Relaxed structures from a DFT study of the reaction O-Si(SiCl3)Cl2* + H2O → O-Si(SiCl3)Cl(OH)* + HCl (co-reactant's ligand exchange; following O-H* + Si2Cl6 → O-Si(SiCl3)Cl2* + HCl; the grafted Si is bonded to one O of the surface; SiCl3 = trichlorosilyl) on amorphous SiO2 with 4.1 OH per nm²

They can include metastable forms and reference structures, such as a clean host or a free molecule. Learned potentials proposed many of the starting structures, and made any amorphous part.

A slab (Cl5H11O60Si31), relaxed in r2SCAN+rVV10 with the first 34 atoms held:
107
Lattice="12.0481 0 0 -0.1842 12.0409 0 0 0 27.5" pbc="T T F"
H 6.495 8.504 6
H 1.397 2.37 6.221
H 5.891 4.253 6.189
H 11.44 11.547 6.235
O 0.269 11.591 6.618
O 0.771 2.226 6.933
O 8.161 3.645 7.092
H 10.633 4.226 7.212
Si 6.606 3.958 7.436
Si 6.571 8.685 7.449
Si 0.771 0.764 7.654
O 7.192 10.182 7.743
H 2.94 4.14 7.884
Si 9.444 3.98 8.027
O 5.941 2.668 8.148
O 7.549 7.546 8.092
O 5.076 8.57 8.086
O 2.237 0.405 8.21
O 6.488 5.182 8.481
O 9.145 0.083 8.704
O 11.695 0.874 8.784
O 9.067 5.368 8.81
O 3.884 10.753 8.875
O 9.703 2.679 8.951
Si 7.654 6.183 8.968
Si 7.948 10.878 9
Si 3.326 0.06 9.347
Si 10.2 1.178 9.301
Si 4.285 9.267 9.312
O 8.806 9.659 9.647
O 2.968 8.441 9.835
O 6.863 11.426 10.101
O 5.329 9.28 10.562
O 2.308 11.819 10.685
Si 3.015 4.296 9.332
O 3.007 5.892 9.463
O 4.47 1.165 9.66
Si 5.367 2.515 9.67
O 4.387 3.749 9.987
O 1.81 3.594 10.162
O 7.32 6.419 10.536
Si 2.851 7.021 10.576
O 6.528 2.616 10.813
O 10.355 1.098 10.901
Si 9.202 9.466 11.211
O 1.411 6.79 11.291
O 10.694 9.982 11.48
O 11.731 3.283 11.557
O 4.136 7.029 11.578
Si 1.301 3.314 11.677
O 9.002 7.955 11.713
Si 7.115 11.489 11.703
O 9.041 3.182 11.775
Si 10.452 2.369 11.909
Si 4.961 8.402 11.911
O 7.976 0.859 12.038
Si 7.61 2.431 12.013
Si 7.654 7.08 11.967
Si 2.016 0.283 12.144
O 8.19 10.362 12.1
O 1.948 1.916 12.222
O 0.338 11.783 12.376
O 6.409 8.002 12.488
O 1.692 4.575 12.654
O 5.874 11.322 12.725
Si 1.18 6.125 12.758
O 3.961 9.26 12.841
Si 11.436 10.561 12.791
O 7.934 6.046 13.169
O 0.243 9.311 13.348
O 2.771 11.629 13.273
O 10.721 1.821 13.399
O 11.716 6.147 13.362
O 7.137 2.748 13.527
O 1.968 7.173 13.732
O 10.352 11.202 13.842
Si 3.376 10.278 13.956
Si 10.29 0.666 14.434
Si 1.176 8.46 14.374
H 8.022 10.366 14.45
Si 5.97 11.266 14.376
Si 8.234 6.461 14.728
O 9.691 7.206 14.74
O 8.765 0.948 14.836
Si 11.185 6.628 14.844
O 7.151 10.249 14.847
Si 7.389 1.851 14.886
O 2.285 9.508 14.885
O 4.59 10.662 14.93
O 6.245 0.714 14.959
H 7.027 8.334 15.148
O 7.098 7.392 15.364
O 0.141 7.782 15.425
O 8.36 5.108 15.624
O 11.255 0.772 15.731
Cl 1.254 2.958 15.847
H 9.266 4.952 15.944
O 11.088 5.365 15.863
H 11.828 4.756 15.977
H 7.549 3.702 16.075
O 7.306 2.761 16.189
Si 0.01 1.627 16.825
Cl 3.174 0.067 17.309
Cl 10.757 2.7 17.964
Cl 0.244 10.364 17.985
Si 1.307 0.156 18.095
Cl 1.398 0.769 20.028

A slab (Cl5H11O60Si31), relaxed in r2SCAN+rVV10 with the first 34 atoms held:
107
Lattice="12.0481 0 0 -0.1842 12.0409 0 0 0 27.5" pbc="T T F"
H 6.495 8.504 6
H 1.397 2.37 6.221
H 5.891 4.253 6.189
H 11.44 11.547 6.235
O 0.269 11.591 6.618
O 0.771 2.226 6.933
O 8.161 3.645 7.092
H 10.633 4.226 7.212
Si 6.606 3.958 7.436
Si 6.571 8.685 7.449
Si 0.771 0.764 7.654
O 7.192 10.182 7.743
H 2.94 4.14 7.884
Si 9.444 3.98 8.027
O 5.941 2.668 8.148
O 7.549 7.546 8.092
O 5.076 8.57 8.086
O 2.237 0.405 8.21
O 6.488 5.182 8.481
O 9.145 0.083 8.704
O 11.695 0.874 8.784
O 9.067 5.368 8.81
O 3.884 10.753 8.875
O 9.703 2.679 8.951
Si 7.654 6.183 8.968
Si 7.948 10.878 9
Si 3.326 0.06 9.347
Si 10.2 1.178 9.301
Si 4.285 9.267 9.312
O 8.806 9.659 9.647
O 2.968 8.441 9.835
O 6.863 11.426 10.101
O 5.329 9.28 10.562
O 2.308 11.819 10.685
Si 3.016 4.296 9.33
O 3.009 5.892 9.457
O 4.469 1.166 9.66
Si 5.365 2.515 9.669
O 4.387 3.75 9.987
O 1.813 3.591 10.159
O 7.322 6.417 10.536
Si 2.852 7.019 10.572
O 6.527 2.619 10.809
O 10.352 1.098 10.902
Si 9.197 9.473 11.216
O 1.41 6.782 11.281
O 11.731 3.282 11.545
O 10.681 9.998 11.514
O 4.139 7.025 11.572
Si 1.3 3.31 11.672
O 9.002 7.96 11.712
Si 7.107 11.493 11.705
O 9.038 3.187 11.765
Si 10.449 2.375 11.902
Si 4.964 8.397 11.909
O 7.967 0.864 12.042
Si 7.608 2.438 12.009
Si 7.658 7.08 11.966
Si 2.013 0.277 12.143
O 8.18 10.364 12.104
O 1.946 1.911 12.22
O 0.338 11.778 12.388
O 6.411 7.997 12.488
O 1.693 4.569 12.651
Si 1.181 6.12 12.75
O 5.864 11.324 12.724
Si 11.426 10.572 12.827
O 3.973 9.25 12.85
O 7.941 6.047 13.168
O 2.774 11.612 13.258
O 10.716 1.839 13.394
O 11.719 6.14 13.356
O 0.214 9.312 13.392
O 7.131 2.769 13.519
O 1.968 7.175 13.717
O 10.367 11.237 13.893
Si 3.378 10.27 13.956
Si 1.176 8.449 14.381
Si 5.956 11.282 14.377
Si 10.285 0.713 14.456
H 8.019 10.41 14.481
Si 8.244 6.46 14.727
O 9.711 7.182 14.743
O 8.748 0.972 14.832
Si 11.201 6.598 14.848
O 6.226 0.736 14.942
Si 7.371 1.872 14.88
O 2.291 9.495 14.884
O 7.141 10.273 14.857
O 4.578 10.677 14.938
H 7.039 8.342 15.137
O 7.119 7.404 15.364
O 0.167 7.737 15.441
O 8.353 5.108 15.626
Cl 2.879 1.733 15.727
O 11.222 0.942 15.754
O 11.096 5.316 15.845
H 9.254 4.939 15.949
H 7.522 3.716 16.075
O 7.273 2.777 16.185
H 11.871 4.879 16.214
Si 11.863 0.606 17.187
Cl 0.082 10.664 17.288
Si 1.772 1.854 17.425
Cl 1.304 3.837 17.746
Cl 10.563 1.096 18.67
Cl 2.844 1.203 19.017

A slab (Cl5H11O60Si31), relaxed in r2SCAN+rVV10 with the first 34 atoms held:
107
Lattice="12.0481 0 0 -0.1842 12.0409 0 0 0 27.5" pbc="T T F"
H 6.495 8.504 6
H 1.397 2.37 6.221
H 5.891 4.253 6.189
H 11.44 11.547 6.236
O 0.269 11.59 6.618
O 0.771 2.226 6.933
O 8.161 3.645 7.092
H 10.634 4.226 7.212
Si 6.606 3.958 7.436
Si 6.571 8.685 7.449
Si 0.771 0.764 7.654
O 7.192 10.182 7.744
H 2.94 4.14 7.884
Si 9.444 3.98 8.027
O 5.941 2.668 8.148
O 7.549 7.546 8.092
O 5.076 8.57 8.086
O 2.237 0.405 8.21
O 6.488 5.182 8.481
O 9.145 0.083 8.704
O 11.695 0.874 8.784
O 9.067 5.368 8.81
O 3.884 10.753 8.875
O 9.703 2.679 8.951
Si 7.654 6.183 8.968
Si 7.948 10.878 9
Si 3.326 0.06 9.346
Si 10.2 1.178 9.301
Si 4.285 9.267 9.312
O 8.806 9.659 9.647
O 2.968 8.441 9.835
O 6.863 11.426 10.101
O 5.329 9.28 10.562
O 2.308 11.819 10.685
Si 3.014 4.296 9.332
O 3.003 5.891 9.465
O 4.47 1.165 9.66
Si 5.366 2.515 9.671
O 4.386 3.749 9.987
O 1.808 3.593 10.162
O 7.321 6.42 10.535
Si 2.849 7.022 10.577
O 6.528 2.617 10.814
O 10.357 1.099 10.902
Si 9.203 9.466 11.21
O 1.41 6.793 11.294
O 10.695 9.984 11.478
O 11.731 3.283 11.561
O 4.137 7.027 11.576
Si 1.301 3.315 11.678
O 9.003 7.956 11.713
Si 7.116 11.489 11.703
O 9.041 3.182 11.778
Si 10.452 2.368 11.911
Si 4.961 8.401 11.91
O 7.978 0.859 12.035
Si 7.61 2.43 12.014
Si 7.655 7.081 11.966
Si 2.018 0.284 12.144
O 8.191 10.361 12.1
O 1.949 1.917 12.222
O 0.341 11.782 12.379
O 6.409 8.001 12.489
O 1.694 4.577 12.653
O 5.877 11.321 12.726
Si 1.18 6.126 12.761
O 3.96 9.259 12.838
Si 11.437 10.56 12.79
O 7.936 6.046 13.167
O 0.244 9.309 13.345
O 2.776 11.632 13.272
O 10.721 1.819 13.401
O 11.717 6.147 13.367
O 7.135 2.744 13.527
O 1.968 7.173 13.736
O 10.353 11.2 13.843
Si 3.379 10.278 13.954
Si 10.291 0.663 14.436
Si 1.177 8.462 14.374
Si 5.973 11.263 14.377
H 8.029 10.369 14.462
Si 8.236 6.457 14.728
O 9.691 7.208 14.741
O 8.764 0.945 14.834
Si 11.185 6.632 14.848
O 7.155 10.247 14.85
Si 7.388 1.848 14.888
O 2.285 9.513 14.882
O 4.595 10.655 14.928
O 6.244 0.71 14.963
H 7.022 8.323 15.15
O 7.098 7.382 15.368
O 0.14 7.789 15.426
O 8.368 5.101 15.618
O 11.251 0.769 15.737
Cl 1.231 2.974 15.771
H 9.274 4.952 15.943
O 11.088 5.373 15.871
H 11.822 4.753 15.969
H 7.556 3.699 16.074
O 7.306 2.76 16.189
Si 0.035 1.637 16.8
Cl 3.272 0.238 17.265
Cl 0.436 10.367 17.892
Si 1.399 0.201 18.043
Cl 10.808 2.707 17.971
Cl 1.446 0.777 19.989

A slab (Cl5H11O60Si31), relaxed in r2SCAN+rVV10 with the first 34 atoms held:
107
Lattice="12.0481 0 0 -0.1842 12.0409 0 0 0 27.5" pbc="T T F"
H 6.495 8.504 6
H 1.397 2.37 6.221
H 5.891 4.253 6.189
H 11.44 11.547 6.235
O 0.269 11.591 6.618
O 0.771 2.226 6.933
O 8.161 3.645 7.092
H 10.633 4.226 7.212
Si 6.606 3.958 7.436
Si 6.571 8.685 7.449
Si 0.771 0.764 7.654
O 7.192 10.182 7.743
H 2.94 4.14 7.884
Si 9.444 3.98 8.027
O 5.941 2.668 8.148
O 7.549 7.546 8.092
O 5.076 8.57 8.086
O 2.237 0.405 8.21
O 6.488 5.182 8.481
O 9.145 0.083 8.704
O 11.695 0.874 8.784
O 9.067 5.368 8.81
O 3.884 10.753 8.875
O 9.703 2.679 8.951
Si 7.654 6.183 8.968
Si 7.948 10.878 9
Si 3.326 0.06 9.347
Si 10.2 1.178 9.301
Si 4.285 9.267 9.312
O 8.806 9.659 9.647
O 2.968 8.441 9.835
O 6.863 11.426 10.101
O 5.329 9.28 10.562
O 2.308 11.819 10.685
Si 3.015 4.293 9.331
O 3.003 5.888 9.464
O 4.47 1.165 9.66
Si 5.367 2.514 9.67
O 4.387 3.748 9.988
O 1.808 3.585 10.155
O 7.319 6.42 10.535
Si 2.849 7.021 10.574
O 6.53 2.613 10.811
O 10.351 1.095 10.903
Si 9.2 9.466 11.212
O 1.405 6.797 11.282
O 10.69 9.989 11.485
O 11.73 3.276 11.556
O 4.136 7.026 11.574
Si 1.299 3.312 11.671
O 9.002 7.955 11.713
Si 7.11 11.485 11.704
O 9.041 3.175 11.782
Si 10.452 2.363 11.915
Si 4.961 8.4 11.91
O 7.968 0.854 12.049
Si 7.607 2.428 12.016
Si 7.654 7.079 11.966
Si 2.015 0.283 12.143
O 8.186 10.358 12.101
O 1.95 1.917 12.223
O 0.337 11.785 12.378
O 6.408 7.997 12.49
O 1.692 4.581 12.636
Si 1.175 6.129 12.747
O 5.867 11.308 12.722
O 3.96 9.254 12.842
Si 11.429 10.569 12.798
O 7.937 6.039 13.163
O 2.773 11.625 13.268
O 10.726 1.82 13.406
O 11.713 6.147 13.354
O 0.232 9.316 13.357
O 7.126 2.753 13.525
O 1.963 7.175 13.723
O 10.346 11.215 13.849
Si 3.373 10.275 13.954
Si 1.172 8.46 14.37
H 8.016 10.35 14.443
Si 5.965 11.256 14.373
Si 10.287 0.678 14.452
Si 8.24 6.434 14.726
O 9.693 7.186 14.744
Si 11.189 6.619 14.842
O 7.147 10.241 14.847
O 6.242 0.706 14.946
O 8.763 0.979 14.855
Si 7.37 1.858 14.887
O 2.282 9.506 14.883
O 4.585 10.657 14.934
H 7.018 8.292 15.157
O 7.101 7.352 15.376
O 0.142 7.775 15.422
O 8.377 5.071 15.604
O 11.253 0.783 15.747
Cl 1.817 3.503 15.709
H 9.283 4.908 15.918
O 11.106 5.346 15.852
H 11.881 4.793 16.006
H 7.517 3.695 16.088
O 7.235 2.764 16.188
Cl 3.099 0.662 16.801
Si 11.621 1.244 17.241
Si 1.737 2.1 17.223
Cl 10.347 2.711 17.861
Cl 11.329 11.701 18.506
Cl 2.178 3.009 18.982

A slab (Cl5H13O61Si31), relaxed in r2SCAN+rVV10 with the first 34 atoms held:
110
Lattice="12.0481 0 0 -0.1842 12.0409 0 0 0 27.5" pbc="T T F"
H 6.495 8.504 6
H 1.397 2.37 6.221
H 5.891 4.253 6.189
H 11.44 11.547 6.235
O 0.269 11.591 6.618
O 0.771 2.226 6.933
O 8.161 3.645 7.092
H 10.633 4.226 7.212
Si 6.606 3.958 7.436
Si 6.571 8.685 7.449
Si 0.771 0.764 7.654
O 7.192 10.182 7.743
H 2.94 4.14 7.884
Si 9.444 3.98 8.027
O 5.941 2.668 8.148
O 7.549 7.546 8.092
O 5.076 8.57 8.086
O 2.237 0.405 8.21
O 6.488 5.182 8.481
O 9.145 0.083 8.704
O 11.695 0.874 8.784
O 9.067 5.368 8.81
O 3.884 10.753 8.875
O 9.703 2.679 8.951
Si 7.654 6.183 8.968
Si 7.948 10.878 9
Si 3.326 0.06 9.347
Si 10.2 1.178 9.301
Si 4.285 9.267 9.312
O 8.806 9.659 9.647
O 2.968 8.441 9.835
O 6.863 11.426 10.101
O 5.329 9.28 10.562
O 2.308 11.819 10.685
Si 3.022 4.295 9.329
O 3.009 5.889 9.463
O 4.47 1.165 9.661
Si 5.37 2.512 9.67
O 4.389 3.746 9.991
O 1.812 3.583 10.15
O 7.32 6.418 10.534
Si 2.852 7.021 10.575
O 6.541 2.614 10.803
O 10.361 1.097 10.904
Si 9.202 9.464 11.21
O 1.41 6.784 11.283
O 10.693 9.989 11.475
O 11.739 3.277 11.574
O 4.14 7.025 11.573
Si 1.31 3.314 11.665
O 9.006 7.952 11.708
Si 7.113 11.483 11.705
O 9.05 3.169 11.802
Si 10.46 2.358 11.921
Si 4.965 8.399 11.912
O 7.977 0.853 12.037
Si 7.609 2.425 12.014
Si 7.659 7.076 11.967
Si 2.017 0.277 12.145
O 8.188 10.355 12.1
O 1.949 1.918 12.237
O 0.336 11.79 12.378
O 6.413 7.998 12.487
O 1.707 4.574 12.644
O 5.873 11.313 12.726
Si 1.175 6.127 12.754
O 3.964 9.25 12.845
Si 11.432 10.565 12.79
O 7.941 6.036 13.16
O 0.243 9.317 13.341
O 2.778 11.618 13.261
O 10.762 1.816 13.42
O 11.713 6.139 13.351
O 7.108 2.749 13.514
O 1.964 7.175 13.724
O 10.338 11.208 13.832
Si 3.375 10.269 13.959
Si 1.167 8.459 14.372
H 8.014 10.341 14.436
Si 5.966 11.259 14.38
Si 10.279 0.657 14.458
H 0.121 2.753 14.495
Si 8.249 6.436 14.725
O 9.691 7.209 14.731
O 8.755 0.986 14.821
Si 11.181 6.612 14.847
O 6.236 0.71 14.95
Si 7.36 1.864 14.882
H 1.489 3.352 14.896
O 2.278 9.505 14.882
O 7.149 10.246 14.852
O 4.585 10.658 14.933
O 0.575 3.256 15.187
H 7.019 8.285 15.176
O 7.095 7.34 15.371
O 0.128 7.784 15.413
O 8.406 5.072 15.597
O 11.242 0.769 15.746
H 11.731 4.59 15.694
O 11.114 5.343 15.843
H 9.321 4.941 15.914
H 7.551 3.701 16.082
Cl 2.875 1.129 16.203
O 7.239 2.778 16.176
Si 11.471 1.129 17.306
Si 1.66 1.693 17.75
Cl 10.261 2.678 17.84
Cl 1.883 3.692 18.076
Cl 10.784 11.524 18.393
Cl 2.265 0.705 19.42

A slab (Cl5H13O61Si31), relaxed in r2SCAN+rVV10 with the first 34 atoms held:
110
Lattice="12.0481 0 0 -0.1842 12.0409 0 0 0 27.5" pbc="T T F"
H 6.495 8.504 6
H 1.397 2.37 6.221
H 5.891 4.253 6.189
H 11.44 11.547 6.235
O 0.269 11.591 6.618
O 0.771 2.226 6.933
O 8.161 3.645 7.092
H 10.633 4.226 7.212
Si 6.606 3.958 7.436
Si 6.571 8.685 7.449
Si 0.771 0.764 7.654
O 7.192 10.182 7.743
H 2.94 4.14 7.884
Si 9.444 3.98 8.027
O 5.941 2.668 8.148
O 7.549 7.546 8.092
O 5.076 8.57 8.086
O 2.237 0.405 8.21
O 6.488 5.182 8.481
O 9.145 0.083 8.704
O 11.695 0.874 8.784
O 9.067 5.368 8.81
O 3.884 10.753 8.875
O 9.703 2.679 8.951
Si 7.654 6.183 8.968
Si 7.948 10.878 9
Si 3.326 0.06 9.347
Si 10.2 1.178 9.301
Si 4.285 9.267 9.312
O 8.806 9.659 9.647
O 2.968 8.441 9.835
O 6.863 11.426 10.101
O 5.329 9.28 10.562
O 2.308 11.819 10.685
Si 3.033 4.301 9.327
O 3.046 5.897 9.445
O 4.469 1.164 9.66
Si 5.371 2.51 9.67
O 4.394 3.744 9.991
O 1.821 3.61 10.159
O 7.319 6.417 10.535
Si 2.864 7.016 10.566
O 6.534 2.607 10.808
O 10.357 1.1 10.902
Si 9.197 9.464 11.212
O 1.418 6.747 11.256
O 11.73 3.291 11.53
O 10.687 9.986 11.488
O 4.138 7.031 11.579
Si 1.297 3.315 11.66
O 9.003 7.952 11.708
Si 7.112 11.488 11.707
O 9.04 3.184 11.771
Si 10.453 2.379 11.899
Si 4.965 8.404 11.914
O 7.98 0.856 12.043
Si 7.611 2.428 12.012
Si 7.657 7.076 11.968
Si 2.008 0.276 12.142
O 8.182 10.356 12.101
O 1.933 1.916 12.226
O 0.331 11.78 12.374
O 6.412 7.999 12.489
O 1.686 4.557 12.671
Si 1.172 6.123 12.737
O 5.872 11.327 12.73
O 3.971 9.263 12.848
Si 11.422 10.566 12.802
O 7.942 6.043 13.167
O 11.708 6.147 13.32
O 2.76 11.624 13.272
O 10.741 1.845 13.391
O 0.215 9.319 13.379
O 7.131 2.757 13.518
O 1.963 7.182 13.691
O 10.339 11.234 13.841
Si 3.37 10.275 13.962
Si 10.293 0.701 14.43
Si 1.165 8.446 14.375
Si 5.961 11.276 14.385
H 8.021 10.385 14.508
H 1.438 3.503 14.666
Si 8.253 6.447 14.731
O 9.706 7.198 14.739
O 8.775 0.994 14.846
Si 11.189 6.578 14.831
Si 7.379 1.875 14.889
O 2.279 9.495 14.88
O 7.135 10.255 14.866
O 4.574 10.685 14.938
O 6.252 0.725 14.958
H 7.031 8.308 15.164
H 0.497 2.515 15.39
O 0.883 3.399 15.447
O 7.111 7.366 15.374
O 0.156 7.725 15.415
O 8.395 5.09 15.615
O 11.289 0.878 15.71
H 11.799 4.57 15.701
O 11.11 5.279 15.785
H 9.32 4.921 15.882
H 7.559 3.723 16.081
O 7.268 2.792 16.182
Cl 11.053 10.254 17.085
Si 11.559 0.222 17.181
Cl 1.453 0.595 17.638
Cl 10.109 3.206 18.342
Cl 8.257 0.426 18.465
Si 10.115 1.203 18.72
Cl 10.751 0.865 20.618

A slab (Cl5H13O61Si31), relaxed in r2SCAN+rVV10 with the first 34 atoms held:
110
Lattice="12.0481 0 0 -0.1842 12.0409 0 0 0 27.5" pbc="T T F"
H 6.495 8.504 6
H 1.397 2.37 6.221
H 5.891 4.253 6.189
H 11.44 11.547 6.235
O 0.269 11.591 6.618
O 0.771 2.226 6.933
O 8.161 3.645 7.092
H 10.633 4.226 7.212
Si 6.606 3.958 7.436
Si 6.571 8.685 7.449
Si 0.771 0.764 7.654
O 7.192 10.182 7.743
H 2.94 4.14 7.884
Si 9.444 3.98 8.027
O 5.941 2.668 8.148
O 7.549 7.546 8.092
O 5.076 8.57 8.086
O 2.237 0.405 8.21
O 6.488 5.182 8.481
O 9.145 0.083 8.704
O 11.695 0.874 8.784
O 9.067 5.368 8.81
O 3.884 10.753 8.875
O 9.703 2.679 8.951
Si 7.654 6.183 8.968
Si 7.948 10.878 9
Si 3.326 0.06 9.347
Si 10.2 1.178 9.301
Si 4.285 9.267 9.312
O 8.806 9.659 9.647
O 2.968 8.441 9.835
O 6.863 11.426 10.101
O 5.329 9.28 10.562
O 2.308 11.819 10.685
Si 3.032 4.3 9.326
O 3.044 5.895 9.444
O 4.47 1.163 9.66
Si 5.372 2.509 9.671
O 4.392 3.742 9.993
O 1.816 3.608 10.152
O 7.317 6.419 10.534
Si 2.863 7.015 10.563
O 6.536 2.606 10.81
O 10.353 1.096 10.902
Si 9.19 9.466 11.216
O 1.414 6.752 11.25
O 11.729 3.28 11.537
O 10.673 9.999 11.504
O 4.137 7.028 11.576
Si 1.295 3.311 11.653
O 8.998 7.953 11.711
Si 7.104 11.488 11.706
O 9.042 3.176 11.78
Si 10.453 2.366 11.91
Si 4.962 8.403 11.913
Si 7.611 2.426 12.017
Si 7.653 7.075 11.968
Si 2.005 0.277 12.14
O 7.975 0.853 12.05
O 8.171 10.353 12.104
O 1.939 1.918 12.223
O 0.324 11.791 12.368
O 6.407 7.996 12.491
O 1.687 4.561 12.659
Si 1.167 6.127 12.729
O 5.854 11.327 12.718
O 3.962 9.26 12.844
Si 11.42 10.578 12.812
O 7.931 6.034 13.162
O 11.704 6.144 13.314
O 2.749 11.619 13.271
O 10.742 1.833 13.403
O 0.225 9.327 13.367
O 7.13 2.755 13.522
O 1.957 7.181 13.689
O 10.361 11.24 13.879
Si 3.361 10.27 13.959
Si 1.159 8.447 14.369
Si 5.95 11.269 14.372
Si 10.299 0.707 14.468
H 1.456 3.652 14.512
H 8.008 10.373 14.5
Si 8.245 6.43 14.727
O 9.695 7.183 14.728
Si 11.181 6.577 14.824
O 7.115 10.233 14.836
O 6.252 0.714 14.947
O 8.775 1.001 14.866
Si 7.372 1.872 14.893
O 2.274 9.491 14.882
O 4.565 10.681 14.932
H 7.003 8.282 15.137
H 0.668 2.557 15.261
O 0.963 3.474 15.323
O 7.106 7.349 15.378
O 0.136 7.736 15.402
O 8.392 5.073 15.609
H 11.815 4.58 15.671
O 11.287 0.889 15.752
O 11.117 5.276 15.779
H 9.316 4.91 15.883
H 7.528 3.712 16.092
O 7.223 2.786 16.184
Cl 9.37 9.821 17.12
Si 11.329 0.859 17.383
Cl 1.128 1.481 17.952
Cl 9.916 2.127 18.101
Cl 0.51 9.708 18.063
Si 10.819 10.748 18.218
Cl 10.249 10.836 20.164

A slab (Cl5H13O61Si31), relaxed in r2SCAN+rVV10 with the first 34 atoms held:
110
Lattice="12.0481 0 0 -0.1842 12.0409 0 0 0 27.5" pbc="T T F"
H 6.495 8.504 6
H 1.397 2.37 6.221
H 5.891 4.253 6.189
H 11.44 11.547 6.236
O 0.269 11.59 6.618
O 0.771 2.226 6.933
O 8.161 3.645 7.092
H 10.634 4.226 7.212
Si 6.606 3.958 7.436
Si 6.571 8.685 7.449
Si 0.771 0.764 7.654
O 7.192 10.182 7.744
H 2.94 4.14 7.884
Si 9.444 3.98 8.027
O 5.941 2.668 8.148
O 7.549 7.546 8.092
O 5.076 8.57 8.086
O 2.237 0.405 8.21
O 6.488 5.182 8.481
O 9.145 0.083 8.704
O 11.695 0.874 8.784
O 9.067 5.368 8.81
O 3.884 10.753 8.875
O 9.703 2.679 8.951
Si 7.654 6.183 8.968
Si 7.948 10.878 9
Si 3.326 0.06 9.346
Si 10.2 1.178 9.301
Si 4.285 9.267 9.312
O 8.806 9.659 9.647
O 2.968 8.441 9.835
O 6.863 11.426 10.101
O 5.329 9.28 10.562
O 2.308 11.819 10.685
Si 3.015 4.293 9.331
O 3.006 5.889 9.464
O 4.471 1.164 9.66
Si 5.367 2.514 9.67
O 4.386 3.747 9.988
O 1.808 3.586 10.154
O 7.315 6.421 10.533
Si 2.849 7.021 10.574
O 6.531 2.614 10.81
O 10.352 1.096 10.902
Si 9.198 9.466 11.212
O 1.406 6.797 11.283
O 11.728 3.28 11.549
O 10.687 9.987 11.491
O 4.136 7.027 11.576
Si 1.297 3.313 11.669
O 8.998 7.954 11.709
Si 7.111 11.487 11.704
O 9.041 3.178 11.781
Si 10.453 2.365 11.912
Si 4.961 8.4 11.91
O 7.971 0.856 12.045
Si 7.608 2.429 12.013
Si 7.652 7.077 11.964
Si 2.013 0.283 12.142
O 8.184 10.358 12.102
O 1.945 1.916 12.22
O 0.338 11.78 12.378
O 6.407 7.996 12.493
O 1.689 4.58 12.637
Si 1.171 6.127 12.748
O 5.87 11.316 12.726
O 3.962 9.258 12.842
Si 11.426 10.569 12.802
O 7.934 6.034 13.157
O 11.706 6.164 13.34
O 2.77 11.628 13.271
O 10.731 1.821 13.402
O 0.228 9.315 13.366
O 7.124 2.752 13.521
O 1.963 7.173 13.724
O 10.35 11.219 13.857
Si 3.375 10.278 13.954
Si 1.174 8.458 14.369
Si 5.968 11.264 14.378
Si 10.289 0.685 14.451
H 8.018 10.355 14.455
Si 8.267 6.429 14.713
O 9.704 7.209 14.7
O 8.764 0.98 14.848
Si 11.195 6.616 14.839
Si 7.375 1.863 14.885
O 2.286 9.503 14.884
O 7.146 10.245 14.854
O 4.586 10.661 14.934
O 6.245 0.712 14.956
H 7.023 8.264 15.163
O 7.123 7.328 15.389
O 0.156 7.771 15.437
Cl 2.047 3.344 15.616
O 8.447 5.065 15.582
O 11.248 0.799 15.751
O 11.168 5.335 15.825
H 9.366 4.929 15.884
H 7.578 3.699 16.077
O 7.257 2.78 16.182
H 11.697 5.398 16.662
Cl 3.101 0.488 16.937
Si 11.662 1.277 17.225
Si 1.815 2.038 17.161
H 1.1 6.523 17.816
Cl 10.442 2.77 17.883
O 0.537 5.766 18.011
H 1.127 5.077 18.343
Cl 11.366 11.746 18.513
Cl 2.256 3.014 18.917
